Relaxed surfaces of TaYOsPtSb2 (Pmn21)

Miller indices refer to the conventional cell with roughly a = 4.5 Å, b = 9.0 Å, c = 6.4 Å. A slab's termination, or an adsorbate's site, needn't be the most stable one. Unless it was free, the lattice is the bulk crystal's, which may come from another functional.

A (010) slab (4 Os, 4 Pt, 8 Sb, 4 Ta and 4 Y atoms), relaxed in r2SCAN:
24
Lattice="4.4877 0 0 0 6.4042 0 0 0 31.106" pbc="T T F"
Y 2.244 3.139 7.633
Sb 2.244 0.024 7.712
Pt 0 4.862 7.949
Sb 0 3.061 9.935
Ta 0 0.013 9.984
Os 2.244 1.552 10.071
Os 0 4.716 11.996
Ta 2.244 3.192 12.078
Sb 2.244 6.285 12.128
Pt 2.244 1.738 14.263
Sb 0 3.312 14.342
Y 0 0.048 14.397
Y 2.244 3.25 16.709
Sb 2.244 0.11 16.764
Pt 0 4.941 16.843
Sb 0 3.083 18.978
Ta 0 6.394 19.028
Os 2.244 1.514 19.11
Os 0 4.754 21.035
Ta 2.244 3.216 21.122
Sb 2.244 6.263 21.171
Pt 2.244 1.66 23.157
Sb 0 3.226 23.394
Y 0 6.342 23.473

A (100) slab (6 Os, 6 Pt, 12 Sb, 6 Ta and 6 Y atoms), relaxed in r2SCAN:
36
Lattice="6.4042 0 0 0 9.0583 0 0 0 26.5192" pbc="T T F"
Sb 0.045 5.736 7.414
Sb 6.087 1.027 7.499
Y 3.244 5.735 7.545
Pt 1.692 3.225 7.713
Ta 3.105 1.021 7.904
Os 1.52 8.106 7.927
Y 0.064 3.358 9.801
Sb 3.341 3.408 9.846
Pt 4.927 5.806 9.845
Ta 0.012 8.04 9.912
Os 4.628 1.017 9.954
Sb 3.139 7.894 9.967
Sb 6.304 1.11 12.135
Pt 1.742 3.256 12.104
Sb 0.117 5.724 12.113
Ta 3.159 1.054 12.162
Y 3.277 5.669 12.153
Os 1.515 8.064 12.168
Os 4.717 0.994 14.351
Sb 3.319 3.334 14.406
Y 0.075 3.389 14.366
Pt 4.944 5.803 14.415
Sb 3.102 7.949 14.384
Ta 6.361 8.004 14.357
Ta 3.214 1.018 16.607
Sb 6.341 1.164 16.552
Os 1.426 8.042 16.565
Pt 1.725 3.252 16.675
Sb 0.139 5.65 16.673
Y 3.266 5.7 16.718
Os 4.722 0.953 18.592
Ta 6.307 8.037 18.616
Pt 4.894 5.833 18.806
Y 0.042 3.323 18.974
Sb 2.885 8.031 19.02
Sb 3.247 3.323 19.106
